Relaxed structures: P-4m2 Ga2AsP(100) [zincblende (110)] on Fd-3m Ge(100)

3 cells of Ga2AsP(100) on 4 of Ge(100), with [010] along [011]; the film is strained by +2.3% and −4.1% in the plane and +1.3% along its normal. The learned potential PET-MAD placed the film on the substrate, for up to three pairs of terminations. DFT then relaxed up to 6 Å on each side of the interface, with the rest of the substrate held and the rest of the film rigid, and the same atoms of each slab alone.

The interface (18 As, 36 Ga, 64 Ge, 8 H and 18 P atoms), relaxed in r2SCAN+rVV10:
144
Lattice="4.0008 0 0 0 16.0032 0 0 0 60.48" pbc="T T F"
H 1.194 2.016 7.189
H 2.812 2.007 7.195
H 1.194 6.016 7.189
H 2.812 6.008 7.195
H 1.194 10.017 7.189
H 2.812 10.009 7.195
H 1.194 14.018 7.189
H 2.812 14.01 7.195
Ge 0.005 2.009 8.134
Ge 0.005 6.01 8.134
Ge 0.005 10.011 8.134
Ge 0.005 14.011 8.134
Ge 0.003 0.008 9.511
Ge 0.003 4.009 9.511
Ge 0.003 8.01 9.511
Ge 0.003 12.011 9.511
Ge 2.004 0.005 10.92
Ge 2.004 4.005 10.92
Ge 2.004 8.006 10.92
Ge 2.004 12.007 10.92
Ge 2.001 2.005 12.341
Ge 2.001 6.005 12.341
Ge 2.001 10.006 12.341
Ge 2.001 14.007 12.341
Ge 0 2 13.758
Ge 0 6.001 13.758
Ge 0 10.002 13.758
Ge 0 14.003 13.758
Ge 0 0 15.172
Ge 0 4.001 15.172
Ge 0 8.002 15.172
Ge 0 12.002 15.172
Ge 2 0 16.587
Ge 2 4.001 16.587
Ge 2 8.002 16.587
Ge 2 12.002 16.587
Ge 2 2 18.001
Ge 2 6.001 18.001
Ge 2 10.002 18.001
Ge 2 14.003 18.001
Ge 0 2 19.416
Ge 0 6.001 19.416
Ge 0 10.002 19.416
Ge 0 14.003 19.416
Ge 0 0 20.83
Ge 0 4.001 20.83
Ge 0 8.002 20.83
Ge 0 12.002 20.83
Ge 2 0 22.245
Ge 2 4.001 22.245
Ge 2 8.002 22.245
Ge 2 12.002 22.245
Ge 2 2 23.659
Ge 2 6.001 23.659
Ge 2 10.002 23.659
Ge 2 14.003 23.659
Ge 0.002 2.02 25.076
Ge 0.045 6.021 25.123
Ge 0.01 10.01 25.053
Ge 3.956 13.968 25.085
Ge 3.791 15.996 26.44
Ge 0.201 3.996 26.539
Ge 0.264 8.07 26.508
Ge 3.792 11.958 26.507
Ge 1.759 15.957 27.852
Ge 2.246 3.914 28.014
Ge 2.319 8.15 27.967
Ge 1.75 11.999 27.955
Ge 2.695 6.036 29.133
Ge 1.5 1.943 29.271
Ge 1.938 14.031 29.373
Ge 1.637 10.007 29.568
Ga 0.502 12.968 31.132
Ga 0.609 8.266 31.214
P 2.604 6.87 31.294
P 2.524 11.515 31.286
P 2.586 1.145 31.362
Ga 0.528 2.375 31.477
As 0.585 4.028 33.197
Ga 2.591 5.402 33.198
As 0.47 14.376 33.17
Ga 2.467 15.763 33.251
As 0.561 9.241 33.414
Ga 2.561 10.576 33.416
P 2.54 1.184 35.184
Ga 0.547 2.515 35.182
P 2.565 6.539 35.265
Ga 0.565 7.784 35.301
P 2.54 11.917 35.315
Ga 0.537 13.162 35.255
As 0.549 3.88 37.23
Ga 2.55 5.247 37.228
As 0.549 9.214 37.23
Ga 2.55 10.582 37.228
As 0.549 14.549 37.23
Ga 2.55 15.916 37.228
P 2.552 1.213 39.208
Ga 0.552 2.498 39.211
P 2.552 6.547 39.208
Ga 0.552 7.832 39.211
P 2.552 11.882 39.208
Ga 0.552 13.167 39.211
As 0.549 3.88 41.191
Ga 2.55 5.247 41.19
As 0.549 9.214 41.191
Ga 2.55 10.582 41.19
As 0.549 14.549 41.191
Ga 2.55 15.916 41.19
P 2.552 1.213 43.17
Ga 0.552 2.498 43.172
P 2.552 6.547 43.17
Ga 0.552 7.832 43.172
P 2.552 11.882 43.17
Ga 0.552 13.167 43.172
As 0.549 3.88 45.152
Ga 2.55 5.247 45.151
As 0.549 9.214 45.152
Ga 2.55 10.582 45.151
As 0.549 14.549 45.152
Ga 2.55 15.916 45.151
P 2.552 1.213 47.131
Ga 0.552 2.498 47.133
P 2.552 6.547 47.131
Ga 0.552 7.832 47.133
P 2.552 11.882 47.131
Ga 0.552 13.167 47.133
As 0.55 3.848 49.143
Ga 2.551 5.23 49.081
As 0.55 9.182 49.143
Ga 2.551 10.564 49.081
As 0.55 14.517 49.143
Ga 2.551 15.899 49.081
P 2.549 1.207 51.051
P 2.549 6.541 51.051
P 2.549 11.876 51.051
Ga 0.55 2.497 51.202
Ga 0.55 7.831 51.202
Ga 0.55 13.166 51.202
Ga 2.545 4.831 52.639
Ga 2.545 10.165 52.639
Ga 2.545 15.5 52.639
As 0.544 3.682 53.363
As 0.544 9.016 53.363
As 0.544 14.35 53.363

The strained slab of P-4m2 Ga2AsP(100) [zincblende (110)] alone (18 As, 36 Ga and 18 P atoms), relaxed in r2SCAN+rVV10:
72
Lattice="4.0008 0 0 0 16.0032 0 0 0 35.84" pbc="T T F"
P 2.575 1.02 6.785
P 2.575 6.355 6.785
P 2.575 11.689 6.785
Ga 0.574 2.125 7.321
Ga 0.574 7.46 7.321
Ga 0.574 12.794 7.321
As 0.575 3.891 8.947
Ga 2.575 5.276 8.896
As 0.575 9.225 8.947
Ga 2.575 10.61 8.896
As 0.575 14.559 8.947
Ga 2.575 15.945 8.896
P 2.575 1.202 10.921
Ga 0.575 2.487 10.94
P 2.575 6.537 10.921
Ga 0.575 7.821 10.94
P 2.575 11.871 10.921
Ga 0.575 13.155 10.94
As 0.574 3.885 12.911
Ga 2.575 5.253 12.91
As 0.574 9.219 12.911
Ga 2.575 10.587 12.91
As 0.574 14.554 12.911
Ga 2.575 15.921 12.91
P 2.577 1.218 14.89
Ga 0.577 2.503 14.892
P 2.577 6.553 14.89
Ga 0.577 7.838 14.892
P 2.577 11.887 14.89
Ga 0.577 13.172 14.892
As 0.574 3.885 16.872
Ga 2.575 5.253 16.871
As 0.574 9.219 16.872
Ga 2.575 10.587 16.871
As 0.574 14.554 16.872
Ga 2.575 15.921 16.871
P 2.577 1.218 18.851
Ga 0.577 2.503 18.854
P 2.577 6.553 18.851
Ga 0.577 7.838 18.854
P 2.577 11.887 18.851
Ga 0.577 13.172 18.854
As 0.574 3.885 20.834
Ga 2.575 5.253 20.832
As 0.574 9.219 20.834
Ga 2.575 10.587 20.832
As 0.574 14.554 20.834
Ga 2.575 15.921 20.832
P 2.577 1.218 22.813
Ga 0.577 2.503 22.815
P 2.577 6.553 22.813
Ga 0.577 7.838 22.815
P 2.577 11.887 22.813
Ga 0.577 13.172 22.815
As 0.575 3.853 24.824
Ga 2.576 5.235 24.762
As 0.575 9.188 24.824
Ga 2.576 10.569 24.762
As 0.575 14.522 24.824
Ga 2.576 15.904 24.762
P 2.574 1.212 26.733
P 2.574 6.546 26.733
P 2.574 11.881 26.733
Ga 0.575 2.502 26.883
Ga 0.575 7.836 26.883
Ga 0.575 13.171 26.883
Ga 2.569 4.836 28.321
Ga 2.569 10.17 28.321
Ga 2.569 15.505 28.321
As 0.569 3.687 29.045
As 0.569 9.021 29.045
As 0.569 14.355 29.045

The interface (18 As, 36 Ga, 64 Ge, 8 H and 18 P atoms), relaxed in r2SCAN+rVV10:
144
Lattice="4.0008 0 0 0 16.0032 0 0 0 60.48" pbc="T T F"
H 1.194 2.016 7.193
H 2.812 2.007 7.198
H 1.194 6.016 7.193
H 2.812 6.008 7.198
H 1.194 10.017 7.193
H 2.812 10.009 7.198
H 1.194 14.018 7.193
H 2.812 14.01 7.198
Ge 0.005 2.009 8.138
Ge 0.005 6.01 8.138
Ge 0.005 10.011 8.138
Ge 0.005 14.011 8.138
Ge 0.003 0.008 9.515
Ge 0.003 4.009 9.515
Ge 0.003 8.01 9.515
Ge 0.003 12.011 9.515
Ge 2.004 0.005 10.924
Ge 2.004 4.005 10.924
Ge 2.004 8.006 10.924
Ge 2.004 12.007 10.924
Ge 2.001 2.005 12.345
Ge 2.001 6.005 12.345
Ge 2.001 10.006 12.345
Ge 2.001 14.007 12.345
Ge 0 2 13.762
Ge 0 6.001 13.762
Ge 0 10.002 13.762
Ge 0 14.003 13.762
Ge 0 0 15.176
Ge 0 4.001 15.176
Ge 0 8.002 15.176
Ge 0 12.002 15.176
Ge 2 0 16.591
Ge 2 4.001 16.591
Ge 2 8.002 16.591
Ge 2 12.002 16.591
Ge 2 2 18.005
Ge 2 6.001 18.005
Ge 2 10.002 18.005
Ge 2 14.003 18.005
Ge 0 2 19.42
Ge 0 6.001 19.42
Ge 0 10.002 19.42
Ge 0 14.003 19.42
Ge 0 0 20.834
Ge 0 4.001 20.834
Ge 0 8.002 20.834
Ge 0 12.002 20.834
Ge 2 0 22.249
Ge 2 4.001 22.249
Ge 2 8.002 22.249
Ge 2 12.002 22.249
Ge 2 2 23.663
Ge 2 6.001 23.663
Ge 2 10.002 23.663
Ge 2 14.003 23.663
Ge 0.049 2.032 25.119
Ge 0.009 6.021 25.056
Ge 3.949 9.968 25.117
Ge 0.001 13.995 25.071
Ge 0.28 4.08 26.505
Ge 3.769 7.946 26.544
Ge 3.751 12.002 26.488
Ge 0.229 15.987 26.49
Ge 1.706 12.007 27.922
Ge 2.34 4.149 27.963
Ge 1.719 7.979 28.001
Ge 2.282 15.94 27.951
Ge 2.825 2.032 29.054
Ge 1.541 14.052 29.304
Ge 1.881 10.034 29.376
Ge 1.731 5.965 29.611
As 2.852 7.468 31.343
As 2.911 12.844 31.285
As 2.833 2.732 31.353
Ga 0.84 4.228 31.363
Ga 0.854 8.99 31.355
Ga 0.85 14.2 31.665
Ga 2.867 1.126 33.257
P 0.741 10.294 33.349
Ga 2.727 11.584 33.348
P 0.867 15.836 33.312
P 0.843 5.132 33.526
Ga 2.845 6.371 33.479
As 2.852 2.393 35.336
As 2.825 13.073 35.297
Ga 0.833 14.487 35.32
Ga 0.851 3.754 35.4
As 2.815 7.787 35.406
Ga 0.811 9.124 35.383
Ga 2.834 1.037 37.341
P 0.833 5.087 37.338
Ga 2.834 6.372 37.341
P 0.833 10.421 37.338
Ga 2.834 11.706 37.341
P 0.833 15.755 37.338
As 2.831 2.419 39.321
Ga 0.831 3.787 39.319
As 2.831 7.753 39.321
Ga 0.831 9.121 39.319
As 2.831 13.088 39.321
Ga 0.831 14.456 39.319
Ga 2.834 1.037 41.302
P 0.833 5.087 41.3
Ga 2.834 6.372 41.302
P 0.833 10.421 41.3
Ga 2.834 11.706 41.302
P 0.833 15.755 41.3
As 2.831 2.419 43.282
Ga 0.831 3.787 43.281
As 2.831 7.753 43.282
Ga 0.831 9.121 43.281
As 2.831 13.088 43.282
Ga 0.831 14.456 43.281
Ga 2.834 1.037 45.263
P 0.833 5.087 45.261
Ga 2.834 6.372 45.263
P 0.833 10.421 45.261
Ga 2.834 11.706 45.263
P 0.833 15.755 45.261
As 2.831 2.419 47.244
Ga 0.831 3.787 47.242
As 2.831 7.753 47.244
Ga 0.831 9.121 47.242
As 2.831 13.088 47.244
Ga 0.831 14.456 47.242
Ga 2.833 1.021 49.211
P 0.831 5.066 49.225
Ga 2.833 6.355 49.211
P 0.831 10.401 49.225
Ga 2.833 11.69 49.211
P 0.831 15.735 49.225
As 2.83 2.423 51.199
Ga 0.83 3.801 51.249
As 2.83 7.757 51.199
Ga 0.83 9.135 51.249
As 2.83 13.092 51.199
Ga 0.83 14.47 51.249
Ga 2.827 0.667 52.833
Ga 2.827 6.001 52.833
Ga 2.827 11.335 52.833
P 0.826 4.892 53.358
P 0.826 10.226 53.358
P 0.826 15.561 53.358

The strained slab of P-4m2 Ga2AsP(100) [zincblende (110)] alone (18 As, 36 Ga and 18 P atoms), relaxed in r2SCAN+rVV10:
72
Lattice="4.0008 0 0 0 16.0032 0 0 0 35.84" pbc="T T F"
As 2.905 2.281 6.783
As 2.905 7.615 6.783
As 2.906 12.95 6.783
Ga 0.905 3.426 7.521
Ga 0.905 8.759 7.521
Ga 0.905 14.094 7.521
Ga 2.907 1.094 8.947
Ga 2.907 6.428 8.948
Ga 2.907 11.763 8.947
P 0.907 5.135 9.099
P 0.907 10.469 9.099
P 0.907 15.803 9.099
As 2.908 2.442 11.007
As 2.908 7.777 11.007
As 2.908 13.111 11.007
Ga 0.907 3.827 11.077
Ga 0.907 9.161 11.077
Ga 0.907 14.495 11.077
Ga 2.909 1.089 13.027
P 0.908 5.138 13.025
Ga 2.909 6.423 13.027
P 0.908 10.472 13.025
Ga 2.909 11.757 13.027
P 0.908 15.807 13.025
As 2.906 2.47 15.007
Ga 0.906 3.838 15.006
As 2.906 7.805 15.007
Ga 0.906 9.172 15.006
As 2.906 13.139 15.007
Ga 0.906 14.507 15.006
Ga 2.909 1.089 16.988
P 0.908 5.138 16.986
Ga 2.909 6.423 16.988
P 0.908 10.472 16.986
Ga 2.909 11.757 16.988
P 0.908 15.807 16.986
As 2.906 2.47 18.969
Ga 0.906 3.838 18.967
As 2.906 7.805 18.969
Ga 0.906 9.172 18.967
As 2.906 13.139 18.969
Ga 0.906 14.507 18.967
Ga 2.909 1.089 20.95
P 0.908 5.138 20.948
Ga 2.909 6.423 20.95
P 0.908 10.472 20.948
Ga 2.909 11.757 20.95
P 0.908 15.807 20.948
As 2.906 2.47 22.93
Ga 0.906 3.838 22.929
As 2.906 7.805 22.93
Ga 0.906 9.172 22.929
As 2.906 13.139 22.93
Ga 0.906 14.507 22.929
Ga 2.908 1.072 24.898
P 0.906 5.118 24.911
Ga 2.908 6.407 24.898
P 0.906 10.452 24.911
Ga 2.908 11.741 24.898
P 0.906 15.787 24.911
As 2.905 2.474 26.886
Ga 0.905 3.852 26.936
As 2.905 7.809 26.886
Ga 0.905 9.187 26.936
As 2.905 13.143 26.886
Ga 0.905 14.521 26.936
Ga 2.902 0.718 28.52
Ga 2.902 6.052 28.52
Ga 2.902 11.387 28.52
P 0.901 4.943 29.045
P 0.901 10.278 29.045
P 0.901 15.612 29.045
